Relaxed crystal structures

NaLa3SnS3 (Pm-3m), relaxed in r2SCAN+rVV10:
{"group": "Pm-3m", "cell": {"a": 6.094}, "sites": [["Sn", "1a", 0, 0, 0], ["La", "3d", 0.5, 0, 0], ["S", "3c", 0, 0.5, 0.5], ["Na", "1b", 0.5, 0.5, 0.5]]}

Ba2SnTeS2 (Cm), relaxed in r2SCAN+rVV10:
{"group": "Cm", "cell": {"a": 20.671, "b": 4.483, "c": 4.502, "beta": 102.73}, "sites": [["Te", "2a", 0, 0.5, 0.55], ["Sn", "2a", 0.0199, 0, 0.0255], ["S", "2a", 0.1539, 0, 0.1566], ["Ba", "2a", 0.1664, 0.5, 0.6709], ["S", "2a", 0.8175, 0, 0.8206], ["Ba", "2a", 0.8292, 0.5, 0.3322]]}

HfSnSeS2 (Pnma), relaxed in r2SCAN:
{"group": "Pnma", "cell": {"a": 9.512, "b": 3.746, "c": 14.471}, "sites": [["Hf", "4c", 0.1533, 0.25, 0.0482], ["Sn", "4c", 0.4446, 0.75, 0.1652], ["S", "4c", 0.9847, 0.75, 0.1018], ["S", "4c", 0.3187, 0.75, 0.9987], ["Se", "4c", 0.2575, 0.25, 0.2198]]}

K2SnS2 (P21/m), relaxed in r2SCAN+rVV10:
{"group": "P2_1/m", "cell": {"a": 9.232, "b": 5.058, "c": 8.426, "beta": 118.7}, "sites": [["K", "2e", 0.0113, 0.25, 0.3714], ["K", "2e", 0.4768, 0.75, 0.2435], ["Sn", "2e", 0.0927, 0.25, 0.0191], ["S", "2e", 0.3202, 0.25, 0.32], ["S", "2e", 0.1976, 0.25, 0.8054]]}
